Relaxed point defects in CsSrSb (P4/nmm)

Each is one defect in a periodic cell, named by the atoms that it adds and removes. Nearby atoms may have rearranged, and its site needn't be the most stable one. Unless it was free, the lattice is the bulk crystal's, which may come from another functional.

One Sb vacancy (Cs16Sb15Sr16, charge +3), relaxed in r2SCAN+rVV10:
47
Lattice="0 11.3443 -8.795 11.3443 0 -8.795 -11.3443 0 -8.795" pbc="T T T"
Cs -1.683 9.657 -23.056
Cs 1.427 7.269 -20.896
Sb -1.411 4.243 -19.307
Sb -7.099 9.933 -19.306
Sb -1.406 9.936 -19.303
Sb 4.245 9.933 -19.303
Sr 1.421 4.48 -17.805
Sr -4.284 4.269 -17.577
Sr -1.436 7.118 -17.579
Sr 4.274 7.117 -17.573
Sr -4.223 9.908 -17.578
Sr 1.419 9.9 -17.555
Sr 7.061 9.905 -17.574
Sb 1.415 7.029 -15.851
Sb -4.255 7.09 -15.844
Sb 7.091 7.086 -15.836
Cs -7.113 4.231 -14.319
Cs -1.684 4.516 -14.27
Cs 4.515 4.52 -14.263
Cs -6.819 9.661 -14.268
Cs -1.397 9.947 -14.318
Cs 4.231 9.945 -14.314
Cs -4.076 1.414 -12.099
Cs 6.914 1.416 -12.1
Cs 1.412 6.91 -12.097
Cs -4.252 7.084 -12
Cs 7.087 7.088 -11.988
Cs 1.416 1.413 -11.868
Sb -7.092 4.249 -10.512
Sb -1.407 4.239 -10.507
Sb 4.243 4.24 -10.509
Sb -1.414 9.926 -10.511
Sr -6.862 1.421 -9.006
Sr 9.698 1.411 -9.006
Sr 1.414 9.695 -9.005
Sr -1.443 1.415 -8.757
Sr 4.279 1.415 -8.761
Sr -4.224 4.268 -8.778
Sr 1.419 4.277 -8.76
Sr -1.434 7.057 -8.778
Sr 4.269 7.057 -8.782
Sb -4.313 1.413 -7.053
Sb 1.419 1.416 -7.115
Sb 7.148 1.418 -7.054
Sb 1.421 7.145 -7.051
Cs -1.4 4.238 -5.518
Cs 1.418 1.417 -3.414

One Sb vacancy (Cs16Sb15Sr16, charge +1), relaxed in r2SCAN+rVV10:
47
Lattice="0 11.3443 -8.795 11.3443 0 -8.795 -11.3443 0 -8.795" pbc="T T T"
Cs -1.571 9.767 -23.104
Cs 1.42 7.135 -20.86
Sb -1.407 4.24 -19.316
Sb -7.103 9.935 -19.317
Sb -1.408 9.933 -19.317
Sb 4.248 9.932 -19.308
Sr 1.416 4.251 -17.637
Sr -1.417 7.093 -17.602
Sr 4.253 7.094 -17.595
Sr -4.249 9.923 -17.605
Sr 1.418 9.91 -17.571
Sr 7.086 9.925 -17.595
Sb 1.417 7.036 -15.868
Sb -4.253 7.089 -15.87
Sb 7.091 7.086 -15.864
Cs -7.09 4.256 -14.326
Cs -1.584 4.412 -14.299
Cs 4.399 4.404 -14.31
Cs -6.918 9.764 -14.297
Cs -1.42 9.922 -14.324
Cs 4.244 9.93 -14.333
Cs -4.212 1.406 -12.067
Cs 1.415 1.411 -12.055
Cs 7.05 1.424 -12.067
Cs 1.42 7.044 -12.067
Cs -4.251 7.081 -12.02
Cs 7.084 7.086 -12.035
Sb -7.099 4.243 -10.51
Sb -1.41 4.243 -10.517
Sb 4.244 4.244 -10.523
Sb -1.407 9.934 -10.509
Sr -7.095 1.413 -8.84
Sr -1.431 1.415 -8.775
Sr 4.268 1.418 -8.777
Sr 9.932 1.418 -8.839
Sr -4.248 4.248 -8.8
Sr 1.418 4.262 -8.778
Sr 7.084 4.253 -8.808
Sr -1.417 7.082 -8.802
Sr 4.255 7.083 -8.807
Sr 1.421 9.93 -8.838
Sb -4.307 1.414 -7.076
Sb 1.419 1.415 -7.087
Sb 7.144 1.418 -7.076
Sb 1.42 7.139 -7.078
Cs -1.414 4.254 -5.537
Cs 1.418 1.419 -3.322

One Sb vacancy (Cs16Sb15Sr16, charge +2, atomic moments summing to 0.1 μB), relaxed in r2SCAN+rVV10:
47
Lattice="0 11.3443 -8.795 11.3443 0 -8.795 -11.3443 0 -8.795" pbc="T T T"
Cs -1.636 9.707 -23.088
Cs 1.421 7.214 -20.877
Sb -1.412 4.245 -19.317
Sb -7.098 9.931 -19.316
Sb -1.403 9.939 -19.31
Sb 4.241 9.937 -19.307
Sr 1.418 4.345 -17.721
Sr -1.426 7.103 -17.595
Sr 4.261 7.103 -17.589
Sr -4.239 9.917 -17.596
Sr 1.418 9.905 -17.553
Sr 7.075 9.917 -17.591
Sb 1.416 7.02 -15.865
Sb -4.254 7.089 -15.854
Sb 7.09 7.088 -15.851
Cs -7.096 4.247 -14.318
Cs -1.639 4.473 -14.291
Cs 4.467 4.47 -14.293
Cs -6.866 9.704 -14.29
Cs -1.414 9.929 -14.317
Cs 4.244 9.934 -14.319
Cs -4.13 1.415 -12.082
Cs 6.968 1.418 -12.081
Cs 1.418 6.964 -12.081
Cs -4.253 7.085 -12.009
Cs 7.088 7.087 -12.013
Cs 1.417 1.414 -11.938
Sb -7.093 4.247 -10.514
Sb -1.404 4.237 -10.511
Sb 4.24 4.238 -10.514
Sb -1.413 9.928 -10.515
Sr -6.998 1.415 -8.922
Sr 9.834 1.416 -8.923
Sr 1.418 9.832 -8.922
Sr -1.436 1.415 -8.756
Sr 4.272 1.416 -8.759
Sr -4.238 4.257 -8.794
Sr 1.419 4.269 -8.757
Sr 7.075 4.259 -8.799
Sr -1.424 7.072 -8.794
Sr 4.261 7.073 -8.799
Sb -4.321 1.413 -7.068
Sb 1.419 1.415 -7.088
Sb 7.157 1.418 -7.069
Sb 1.421 7.156 -7.068
Cs -1.411 4.248 -5.524
Cs 1.417 1.415 -3.372

One Sr vacancy (Cs16Sb16Sr15, charge -2), relaxed in r2SCAN+rVV10:
47
Lattice="0 11.3443 -8.795 11.3443 0 -8.795 -11.3443 0 -8.795" pbc="T T T"
Cs -1.41 9.965 -23.106
Cs 1.461 7.078 -20.876
Sb -7.093 9.761 -19.483
Sb -1.375 4.237 -19.27
Sb -1.463 9.94 -19.272
Sb 4.254 9.959 -19.346
Sr 1.561 4.109 -17.594
Sr -4.25 4.262 -17.592
Sr -1.418 7.089 -17.596
Sr 4.25 7.094 -17.643
Sr 1.409 9.913 -17.594
Sr 7.1 9.92 -17.596
Sr -9.787 10.07 -17.592
Sr -4.398 10.067 -17.594
Sr -1.421 1.413 -17.542
Sb 1.429 7.043 -15.913
Sb 7.076 7.045 -15.919
Sb -4.267 7.133 -15.913
Sb 1.254 1.416 -15.697
Cs 4.25 3.867 -14.465
Cs -7.088 10.307 -14.464
Cs -7.095 4.35 -14.443
Cs 4.253 9.829 -14.442
Cs -1.404 4.214 -14.308
Cs -1.433 9.964 -14.309
Cs -4.291 7.071 -12.085
Cs 1.458 7.101 -12.085
Cs 7.045 7.098 -12.081
Cs 1.321 1.413 -11.954
Cs 7.19 1.418 -11.953
Cs -4.636 1.417 -11.926
Sb -7.088 4.416 -10.686
Sb 4.253 4.218 -10.554
Sb -1.462 4.241 -10.482
Sb -1.373 9.938 -10.482
Sr 4.256 1.417 -8.798
Sr -4.394 4.108 -8.797
Sr 1.408 4.26 -8.801
Sr -1.416 7.089 -8.8
Sr 4.256 7.082 -8.849
Sr -1.417 1.42 -8.748
Sb 1.433 7.131 -7.121
Sb 1.451 1.415 -7.047
Sb 7.056 1.418 -7.044
Sb -4.093 1.416 -6.905
Cs -1.432 4.218 -5.517
Cs 1.795 1.413 -3.134

One Sr vacancy (Cs16Sb16Sr15, charge -1, atomic moments summing to 0.4 μB), relaxed in r2SCAN+rVV10:
47
Lattice="0 11.3443 -8.795 11.3443 0 -8.795 -11.3443 0 -8.795" pbc="T T T"
Cs -1.426 9.948 -23.109
Cs 1.446 7.102 -20.87
Sb -7.089 9.804 -19.444
Sb -1.382 4.244 -19.29
Sb -1.456 9.933 -19.289
Sb 4.256 9.946 -19.339
Sr -1.428 1.417 -17.573
Sr 1.509 4.16 -17.594
Sr -4.247 4.259 -17.593
Sr -1.419 7.088 -17.594
Sr 4.255 7.097 -17.612
Sr 1.41 9.918 -17.594
Sr 7.102 9.912 -17.595
Sr -9.826 10.024 -17.593
Sr -4.349 10.019 -17.594
Sb 7.082 7.049 -15.897
Sb -4.265 7.125 -15.9
Sb 1.427 7.053 -15.899
Sb 1.297 1.419 -15.744
Cs 4.254 3.909 -14.447
Cs -7.098 4.339 -14.43
Cs 4.258 9.84 -14.43
Cs -7.091 10.265 -14.446
Cs -1.43 4.227 -14.318
Cs -1.409 9.953 -14.319
Cs -4.276 7.089 -12.077
Cs 1.442 7.086 -12.078
Cs 7.061 7.074 -12.075
Cs 1.331 1.417 -11.962
Cs 7.179 1.414 -11.963
Cs -4.593 1.419 -11.947
Sb -7.094 4.372 -10.648
Sb -1.461 4.243 -10.493
Sb 4.252 4.231 -10.545
Sb -1.376 9.934 -10.494
Sr -1.41 1.416 -8.777
Sr 4.253 1.416 -8.8
Sr -4.355 4.153 -8.797
Sr 1.406 4.264 -8.801
Sr -1.418 7.089 -8.799
Sr 4.252 7.08 -8.819
Sb 1.44 1.419 -7.054
Sb 7.067 1.413 -7.052
Sb 1.426 7.128 -7.102
Sb -4.134 1.414 -6.948
Cs -1.414 4.232 -5.519
Cs 1.753 1.412 -3.153

One interstitial Sb atom (Cs16Sb17Sr16, charge +1), relaxed in r2SCAN+rVV10:
49
Lattice="0 11.3443 -8.795 11.3443 0 -8.795 -11.3443 0 -8.795" pbc="T T T"
Cs -1.496 9.999 -23.182
Cs 1.345 7.194 -20.895
Sb -1.38 4.236 -19.399
Sb -7.13 9.784 -19.356
Sb -1.51 9.884 -19.366
Sb 4.018 10.267 -19.226
Sr 7.061 10.202 -17.783
Sr -1.471 7.018 -17.677
Sr -1.384 1.418 -17.595
Sr 1.425 4.291 -17.607
Sr 4.226 7.212 -17.628
Sr -4.328 9.836 -17.611
Sr 1.196 10.02 -17.52
Sb -4.302 6.9 -15.999
Sb 7.047 7.282 -15.997
Sb 1.453 1.418 -15.942
Sb 1.397 7.143 -15.943
Cs -1.497 4.173 -14.389
Cs -1.402 9.573 -14.418
Cs 4.304 3.927 -14.327
Cs -7.075 4.473 -14.277
Cs 4.272 9.709 -14.28
Cs -7.044 10.253 -14.324
Cs 1.25 1.421 -12.111
Cs -4.201 7.029 -12.14
Cs 1.341 6.989 -12.118
Cs 7.139 7.141 -12.139
Cs -4.315 1.414 -11.969
Sb 5.202 1.425 -11.335
Sb -1.511 4.294 -10.57
Sb -7.128 4.398 -10.56
Sb -1.377 9.942 -10.601
Sb 4.01 3.921 -10.43
Sr -7.152 1.418 -9.019
Sr 7.056 3.979 -8.988
Sr -1.583 1.418 -8.889
Sr -1.467 7.159 -8.884
Sr -4.326 4.343 -8.812
Sr 4.22 6.97 -8.832
Sr 1.425 9.888 -8.811
Sr 1.193 4.167 -8.721
Sr 4.15 1.42 -8.135
Sb -4.398 1.417 -7.296
Sb 1.395 7.042 -7.134
Sb 1.098 1.419 -6.918
Sb 7.184 1.42 -6.879
Cs -1.388 4.609 -5.615
Cs -2.776 1.416 -4.004
Cs 1.495 1.417 -3.233

One interstitial Sb atom (Cs16Sb17Sr16, charge +3), loosely relaxed in r2SCAN+rVV10:
49
Lattice="0 11.3443 -8.795 11.3443 0 -8.795 -11.3443 0 -8.795" pbc="T T T"
Cs -1.446 9.803 -23.151
Cs 1.408 7.263 -20.798
Sb -1.426 4.27 -19.304
Sb 4.248 9.902 -19.302
Sb -1.482 9.954 -19.282
Sr -4.384 9.703 -17.721
Sr -1.376 1.447 -17.586
Sr -4.24 4.225 -17.558
Sr 1.301 4.376 -17.553
Sr 1.377 9.965 -17.612
Sr 7.114 9.967 -17.608
Sr -1.459 7.115 -17.545
Sr 4.244 7.173 -17.447
Sb 1.926 1.37 -16.238
Sb 4.244 3.125 -16.177
Sb -4.264 7.066 -15.775
Sb 7.142 7.142 -15.844
Sb 1.35 7.154 -15.833
Cs -7.098 9.866 -14.356
Cs 4.224 10.101 -14.424
Cs -1.6 4.46 -14.279
Cs -1.375 9.804 -14.301
Cs -7.086 4.157 -14.226
Cs 4.252 5.849 -13.576
Cs -3.755 1.388 -12.164
Cs 1.624 1.566 -12.172
Cs 6.84 1.579 -12.183
Cs 1.056 7.067 -12.019
Cs 7.455 7.112 -12.027
Cs -4.29 7.272 -11.997
Sb 4.258 9.319 -10.824
Sb -1.423 4.248 -10.499
Sb -1.36 9.966 -10.462
Sb 4.24 4.076 -10.37
Sb -7.115 4.179 -10.25
Sr -7.097 0.971 -9.875
Sr 1.544 9.704 -8.937
Sr -1.477 1.429 -8.789
Sr -4.168 4.369 -8.791
Sr -1.398 7.108 -8.769
Sr 4.242 1.333 -8.66
Sr 1.387 4.211 -8.744
Sr 4.246 6.861 -8.684
Sb -4.771 1.373 -7.454
Sb 1.304 1.4 -7.031
Sb 7.186 1.413 -7.04
Sb 1.402 7.067 -6.993
Cs -1.314 4.454 -5.501
Cs 0.9 1.45 -3.364

One interstitial Sb atom (Cs16Sb17Sr16, charge -1), relaxed in r2SCAN+rVV10:
49
Lattice="0 11.3443 -8.795 11.3443 0 -8.795 -11.3443 0 -8.795" pbc="T T T"
Cs -1.411 9.957 -23.234
Cs 1.399 7 -20.842
Sb -6.958 9.935 -19.374
Sb -1.355 9.89 -19.366
Sb 4.259 9.951 -19.366
Sb -1.294 4.367 -19.311
Sr 4.283 7.086 -17.704
Sr 7.103 9.931 -17.701
Sr -4.162 4.273 -17.606
Sr -7.023 7.127 -17.585
Sr -4.181 9.91 -17.595
Sr 1.459 9.968 -17.633
Sr -1.323 7.114 -17.495
Sr 1.564 4.219 -17.382
Sb 1.083 1.018 -16.259
Sb -4.194 7.088 -15.876
Sb 1.512 7.227 -15.898
Sb 7.108 7.163 -15.899
Sb 2.792 2.65 -14.737
Cs -1.187 3.839 -14.398
Cs -6.986 4.349 -14.407
Cs -7.438 10.031 -14.411
Cs 4.243 9.977 -14.36
Cs -1.399 10.103 -14.361
Cs 4.427 5.527 -13.815
Cs 6.138 1.597 -12.496
Cs 1.084 6.796 -12.189
Cs -4.185 7.062 -12.126
Cs -4.303 1.426 -12.033
Cs 7.464 7.256 -12.037
Cs 1.378 1.393 -11.736
Sb -1.445 9.764 -10.658
Sb -7.064 4.227 -10.603
Sb -1.445 4.26 -10.519
Sb 4.266 4.272 -10.328
Sr 9.765 1.387 -9.235
Sr 1.454 9.701 -9.161
Sr -1.344 1.406 -8.896
Sr -4.297 4.247 -8.753
Sr -1.423 7.055 -8.757
Sr 4.311 1.418 -8.721
Sr 1.417 4.282 -8.736
Sr -7.059 1.459 -8.634
Sb -4.077 1.371 -7.195
Sb 1.447 1.432 -7.056
Sb 7.18 1.393 -7.113
Sb 1.441 7.112 -7.079
Cs -1.448 4.052 -5.508
Cs 1.633 1.549 -3.237

One interstitial Sb atom (Cs16Sb17Sr16, charge -3), loosely relaxed in r2SCAN+rVV10:
49
Lattice="0 11.3443 -8.795 11.3443 0 -8.795 -11.3443 0 -8.795" pbc="T T T"
Cs -1.421 9.96 -23.277
Cs 1.509 6.908 -20.823
Sb -1.332 9.756 -19.506
Sb -7.098 9.825 -19.381
Sb 4.228 9.819 -19.372
Sb -1.265 4.246 -19.295
Sr -4.185 9.731 -17.823
Sr 1.419 9.933 -17.722
Sr 7.038 9.93 -17.728
Sr -1.306 7.027 -17.572
Sr 4.218 6.893 -17.473
Sr -7.111 7.092 -17.487
Sr 1.772 4.116 -17.015
Sb 1.06 1.002 -16.153
Sb -4.19 7.013 -15.892
Sb 1.364 7.29 -15.822
Sb 7.091 7.28 -15.834
Sb 4.218 3.521 -14.912
Cs -7.104 4.21 -14.504
Cs -1.457 3.933 -14.426
Cs -1.435 9.954 -14.438
Cs -7.105 10.14 -14.412
Cs 4.246 10.224 -14.393
Cs 4.222 6.56 -13.32
Cs 1.894 1.817 -12.541
Cs 6.552 1.877 -12.509
Cs 0.773 6.913 -12.126
Cs 7.686 6.996 -12.115
Cs -4.386 6.874 -12.023
Cs -4.372 1.547 -11.931
Sb -1.549 9.703 -10.689
Sb -7.113 4.154 -10.65
Sb -1.603 4.219 -10.503
Sb 4.232 4.285 -10.288
Sr -1.339 1.301 -9.071
Sr 9.791 1.298 -9.126
Sr 1.318 9.707 -9.045
Sr 4.241 1.379 -8.865
Sr 7.147 4.228 -8.854
Sr 1.326 4.218 -8.843
Sr -1.568 6.99 -8.767
Sr -7.114 1.355 -8.577
Sr -4.696 4.095 -8.182
Sb -3.953 0.997 -7.285
Sb 1.412 1.395 -7.108
Sb 7.07 1.401 -7.122
Sb 1.318 7.003 -7.09
Cs -1.403 3.962 -5.591
Cs 1.517 1.541 -3.144

One interstitial Sb atom (Cs16Sb17Sr16, charge +2, atomic moments summing to 0.4 μB), relaxed in r2SCAN+rVV10:
49
Lattice="0 11.3443 -8.795 11.3443 0 -8.795 -11.3443 0 -8.795" pbc="T T T"
Cs -1.467 9.969 -23.195
Cs 1.33 7.165 -20.894
Sb -1.383 4.248 -19.395
Sb -7.125 9.793 -19.354
Sb -1.514 9.903 -19.379
Sb 4.036 10.309 -19.218
Sr 7.088 10.12 -17.767
Sr -1.465 7.038 -17.686
Sr -1.356 1.419 -17.619
Sr 1.423 4.289 -17.61
Sr 4.22 7.195 -17.633
Sr -4.327 9.844 -17.611
Sr 1.178 10.026 -17.516
Sb -4.307 6.919 -15.995
Sb 1.401 7.147 -15.95
Sb 7.041 7.266 -15.996
Sb 1.445 1.42 -15.93
Cs 4.286 3.985 -14.354
Cs -1.471 4.205 -14.4
Cs -1.406 9.547 -14.405
Cs -7.106 4.511 -14.269
Cs 4.241 9.668 -14.268
Cs -7.06 10.202 -14.35
Cs 1.206 1.411 -12.114
Cs -4.196 7.01 -12.143
Cs 1.325 7.012 -12.116
Cs 7.148 7.163 -12.142
Cs -4.307 1.413 -12.011
Sb 5.29 1.419 -11.252
Sb -1.51 4.277 -10.585
Sb -7.122 4.389 -10.557
Sb -1.378 9.934 -10.595
Sb 4.037 3.872 -10.427
Sr -7.163 1.418 -9.009
Sr 7.087 4.064 -8.969
Sr -1.604 1.419 -8.876
Sr -1.461 7.141 -8.892
Sr -4.321 4.338 -8.817
Sr 4.217 6.989 -8.835
Sr 1.425 9.89 -8.813
Sr 1.181 4.159 -8.718
Sr 4.076 1.419 -8.08
Sb -4.42 1.421 -7.258
Sb 1.4 7.036 -7.143
Sb 7.158 1.421 -6.982
Sb 1.056 1.419 -6.898
Cs -1.401 4.629 -5.611
Cs -2.688 1.418 -4.025
Cs 1.519 1.416 -3.224

One interstitial Sb atom (Cs16Sb17Sr16, charge -2, atomic moments summing to 0.4 μB), relaxed in r2SCAN+rVV10:
49
Lattice="0 11.3443 -8.795 11.3443 0 -8.795 -11.3443 0 -8.795" pbc="T T T"
Cs -1.421 9.95 -23.255
Cs 1.451 6.978 -20.844
Sb -1.335 9.849 -19.44
Sb -7.031 9.865 -19.411
Sb 4.246 9.915 -19.371
Sb -1.265 4.306 -19.305
Sr 4.248 7.035 -17.665
Sr -4.185 9.844 -17.717
Sr 7.083 9.921 -17.721
Sr 1.442 9.967 -17.668
Sr -4.145 4.239 -17.598
Sr -7.067 7.123 -17.531
Sr -1.312 7.082 -17.542
Sr 1.624 4.175 -17.259
Sb 1.105 1.034 -16.115
Sb -4.181 7.074 -15.898
Sb 7.078 7.175 -15.872
Sb 1.454 7.267 -15.882
Sb 3.308 2.911 -14.748
Cs -7.018 4.31 -14.459
Cs -1.152 3.9 -14.378
Cs -1.429 10.037 -14.425
Cs 4.258 10.033 -14.396
Cs -7.32 10.099 -14.412
Cs 4.283 6.047 -13.548
Cs 6.263 1.711 -12.515
Cs 0.949 6.903 -12.152
Cs -4.262 7.002 -12.117
Cs 1.459 1.445 -12.034
Cs -4.314 1.467 -12.031
Cs 7.56 7.162 -12.045
Sb -1.507 9.718 -10.705
Sb -7.074 4.209 -10.644
Sb -1.528 4.255 -10.499
Sb 4.272 4.275 -10.257
Sr 9.834 1.316 -9.163
Sr 1.373 9.756 -9.086
Sr -1.334 1.367 -8.977
Sr 4.293 1.4 -8.751
Sr 1.385 4.267 -8.774
Sr -1.483 7.039 -8.752
Sr -7.073 1.402 -8.634
Sr -4.427 4.183 -8.584
Sb -4.019 1.219 -7.252
Sb 1.434 1.422 -7.073
Sb 7.154 1.372 -7.105
Sb 1.379 7.081 -7.069
Cs -1.425 4.003 -5.525
Cs 1.585 1.509 -3.217

One interstitial Cs atom (Cs17Sb16Sr16, charge +1), relaxed in r2SCAN+rVV10:
49
Lattice="0 11.3443 -8.795 11.3443 0 -8.795 -11.3443 0 -8.795" pbc="T T T"
Cs -1.509 9.864 -23.164
Cs 1.31 7.014 -20.849
Sb 4.235 9.966 -19.411
Sb -1.353 4.248 -19.305
Sb -7.107 9.918 -19.324
Sb -1.516 9.936 -19.3
Sr 4.239 7.151 -17.711
Sr 1.388 9.97 -17.673
Sr 7.085 9.97 -17.68
Sr -1.434 7.09 -17.602
Sr -1.374 1.419 -17.516
Sr 1.448 4.266 -17.539
Sr -9.896 9.915 -17.533
Sr -4.319 9.913 -17.535
Sb -4.281 7.008 -15.913
Sb 1.414 7.168 -15.912
Sb 7.063 7.173 -15.912
Sb 1.431 1.419 -15.799
Cs -7.105 4.192 -14.357
Cs -1.496 4.321 -14.369
Cs -1.37 9.847 -14.364
Cs 4.238 9.988 -14.357
Cs 4.244 4.971 -14.334
Cs -7.099 9.207 -14.333
Cs 4.227 1.417 -13.216
Cs -4.331 1.42 -12.061
Cs 0.702 1.416 -12.056
Cs 7.763 1.419 -12.057
Cs -4.169 6.997 -12.055
Cs 1.31 7.164 -12.054
Cs 7.171 7.181 -12.055
Sb 4.236 4.214 -10.618
Sb -1.515 4.243 -10.503
Sb -7.105 4.261 -10.528
Sb -1.352 9.933 -10.507
Sr 1.39 4.209 -8.877
Sr 7.085 4.21 -8.885
Sr 4.237 7.029 -8.915
Sr -7.11 1.418 -8.801
Sr 4.236 1.418 -8.814
Sr -1.434 7.089 -8.805
Sr -1.495 1.417 -8.71
Sr -4.317 4.266 -8.736
Sb 1.388 1.417 -7.091
Sb 7.086 1.418 -7.096
Sb 1.413 7.011 -7.115
Sb -4.308 1.416 -7.002
Cs -1.363 4.33 -5.569
Cs 1.462 1.412 -3.268

One interstitial Sr atom (Cs16Sb16Sr17, charge +2), relaxed in r2SCAN+rVV10:
49
Lattice="0 11.3443 -8.795 11.3443 0 -8.795 -11.3443 0 -8.795" pbc="T T T"
Cs -1.548 9.84 -23.109
Cs 1.334 6.969 -20.873
Sb 4.254 10.173 -19.634
Sb -7.092 9.87 -19.286
Sb -1.229 4.206 -19.222
Sb -1.604 9.975 -19.224
Sr 4.256 7.298 -17.828
Sr 1.367 10.037 -17.757
Sr 7.142 10.039 -17.757
Sr -1.416 7.091 -17.593
Sr -1.211 1.42 -17.357
Sr 1.531 4.307 -17.432
Sr -9.817 9.875 -17.427
Sr -4.365 9.875 -17.434
Sb -4.304 6.904 -15.964
Sb 1.471 7.279 -15.963
Sb 7.043 7.28 -15.964
Sb 1.668 1.419 -15.554
Cs 4.257 5.06 -14.43
Cs -7.092 9.125 -14.434
Cs -7.089 4.18 -14.336
Cs -1.531 4.349 -14.315
Cs -1.308 9.833 -14.316
Cs 4.253 10.003 -14.337
Sr 4.256 1.419 -13.197
Cs -4.327 1.422 -12.057
Cs -4.164 6.972 -12.077
Cs 1.328 7.211 -12.076
Cs 7.179 7.207 -12.078
Cs 0.614 1.416 -11.956
Cs 7.897 1.422 -11.958
Sb 4.255 4.011 -10.84
Sb -7.086 4.311 -10.491
Sb -1.604 4.204 -10.429
Sb -1.229 9.98 -10.429
Sr 1.368 4.143 -8.962
Sr 7.142 4.144 -8.961
Sr 4.254 6.884 -9.033
Sr -7.087 1.418 -8.826
Sr 4.255 1.42 -8.772
Sr -1.416 7.092 -8.799
Sr -1.624 1.417 -8.565
Sr -4.362 4.306 -8.634
Sb 1.468 6.901 -7.168
Sb 1.362 1.417 -7.106
Sb 7.147 1.419 -7.105
Sb -4.497 1.418 -6.758
Cs -1.287 4.34 -5.518
Cs 1.494 1.411 -3.262

Sb in place of one Cs atom (Cs15Sb17Sr16, charge +2), relaxed in r2SCAN+rVV10:
48
Lattice="0 11.3443 -8.795 11.3443 0 -8.795 -11.3443 0 -8.795" pbc="T T T"
Cs -0.971 10.398 -22.944
Cs 1.405 6.903 -20.861
Sb -7.086 9.861 -19.472
Sb -1.484 4.222 -19.449
Sb -1.58 9.829 -19.285
Sb 4.427 9.829 -19.283
Sr 1.424 9.827 -17.983
Sr 1.419 4.288 -17.774
Sr -1.458 6.994 -17.628
Sr 4.303 6.995 -17.643
Sr -7.198 7.22 -17.504
Sr -4.368 9.847 -17.517
Sr 7.207 9.847 -17.519
Sb 1.416 1.516 -16.098
Sb -4.31 6.936 -15.984
Sb 7.14 6.942 -15.955
Sb 1.424 7.104 -15.995
Sb -9.936 7.543 -15.702
Cs 4.21 9.642 -14.484
Cs -1.322 9.705 -14.495
Cs -1.218 3.999 -14.292
Cs 4.051 4.021 -14.293
Cs -6.553 4.214 -14.294
Cs -7.561 10.392 -14.139
Cs -4.357 1.047 -12.165
Cs 7.184 1.045 -12.17
Cs 7.241 7.331 -12.168
Cs -4.384 7.36 -12.217
Cs 1.409 7.026 -12.114
Sb -7.021 4.217 -10.652
Sb -1.426 9.861 -10.686
Sb 1.418 2.355 -10.396
Sb -0.905 4.183 -10.277
Sb 3.733 4.175 -10.276
Sr -7.087 1.399 -8.954
Sr 9.927 1.399 -8.968
Sr 1.413 10.057 -9.015
Sr -4.212 4.185 -8.939
Sr 7.05 4.178 -8.947
Sr 4.395 1.249 -8.819
Sr -1.56 1.257 -8.836
Sr -1.323 7.217 -8.71
Sr 1.412 4.564 -7.89
Sb 1.415 1.375 -7.452
Sb -4.326 1.419 -7.129
Sb 7.168 1.419 -7.127
Cs -1.95 4.209 -5.5
Cs 1.449 1.482 -3.464

Sb in place of one Cs atom (Cs15Sb17Sr16, charge -2), relaxed in r2SCAN+rVV10:
48
Lattice="0 11.3443 -8.795 11.3443 0 -8.795 -11.3443 0 -8.795" pbc="T T T"
Cs -1.352 9.988 -23.108
Cs 3.704 10.817 -22.678
Cs 1.461 7.052 -20.897
Sb -1.484 4.24 -19.392
Sb -7.1 9.855 -19.392
Sb -1.526 9.815 -19.309
Sb 4.303 9.696 -19.217
Sr 1.345 4.229 -17.688
Sr 1.386 9.945 -17.734
Sr 7.068 9.837 -17.576
Sr -1.448 7.027 -17.54
Sr 4.238 6.98 -17.532
Sr -4.313 9.892 -17.541
Sr -4.141 4.21 -17.376
Sr -7.13 7.197 -17.376
Sb 1.336 1.33 -16.198
Sb 1.392 7.069 -15.896
Sb -4.26 7.081 -15.837
Sb 7.06 7.053 -15.778
Cs 4.295 4.291 -14.523
Cs -7.215 4.127 -14.43
Cs -1.431 9.91 -14.365
Cs 4.18 9.945 -14.432
Cs -0.52 3.695 -13.878
Cs -4.288 1.454 -12.102
Cs 6.826 1.579 -12.063
Cs 1.585 6.82 -12.062
Cs -4.301 7.037 -12.108
Cs 7.117 7.111 -11.997
Sb 2.706 2.701 -11.719
Sb -7.142 4.198 -10.582
Sb -1.494 9.848 -10.596
Sb -1.641 4.298 -10.421
Sb 4.498 4.492 -10.379
Sr 4.112 1.363 -9.041
Sr 1.368 4.107 -9.04
Sr -7.11 1.341 -8.894
Sr -1.397 1.381 -8.936
Sr 9.814 1.356 -8.934
Sr 1.359 9.81 -8.936
Sr -1.502 7.064 -8.781
Sr -4.359 4.232 -8.739
Sb 7 1.314 -7.113
Sb -4.272 1.387 -7.101
Sb 1.319 6.997 -7.113
Sb 1.374 1.371 -7.039
Cs -1.397 4.18 -5.637
Cs 1.361 1.356 -3.234

Sb in place of one Cs atom (Cs15Sb17Sr16, charge -4), relaxed in r2SCAN+rVV10:
48
Lattice="0 11.3443 -8.795 11.3443 0 -8.795 -11.3443 0 -8.795" pbc="T T T"
Cs -0.823 10.513 -22.698
Cs 3.651 10.524 -22.699
Cs 1.434 6.994 -20.883
Sb -1.41 4.245 -19.399
Sb -7.096 9.929 -19.4
Sb -1.698 9.644 -19.215
Sb 4.536 9.642 -19.22
Sr 1.419 10.167 -18.144
Sr 1.421 4.314 -17.673
Sr -4.167 4.282 -17.444
Sr -1.448 7.002 -17.445
Sr 4.294 7.001 -17.439
Sr -7.059 7.172 -17.446
Sr -4.34 9.893 -17.446
Sr 7.178 9.886 -17.443
Sb 1.419 1.414 -16.257
Sb 1.421 7.155 -15.907
Sb -4.254 7.087 -15.736
Sb 7.092 7.089 -15.714
Cs -7.225 4.116 -14.547
Cs 4.128 10.049 -14.54
Cs -1.284 10.062 -14.546
Cs -0.819 3.633 -13.899
Cs 3.655 3.651 -13.896
Cs -4.352 1.419 -12.086
Cs 7.186 1.41 -12.089
Cs 1.405 7.179 -12.09
Cs -4.252 7.084 -12.045
Cs 7.091 7.084 -12.01
Sb 1.42 1.412 -11.557
Sb -7.09 4.251 -10.602
Sb -1.416 9.924 -10.605
Sb -1.695 4.53 -10.423
Sb 4.535 4.527 -10.416
Sr -1.173 1.413 -9.348
Sr 4.01 1.413 -9.347
Sr 1.421 4.005 -9.349
Sr -7.025 1.417 -8.878
Sr 9.865 1.412 -8.881
Sr 1.417 9.861 -8.883
Sr -4.338 4.288 -8.644
Sr -1.455 7.174 -8.646
Sb -4.186 1.416 -7.112
Sb 7.026 1.414 -7.113
Sb 1.417 7.023 -7.113
Sb 1.418 1.415 -7.047
Cs -1.288 4.128 -5.745
Cs 1.421 1.416 -3.192
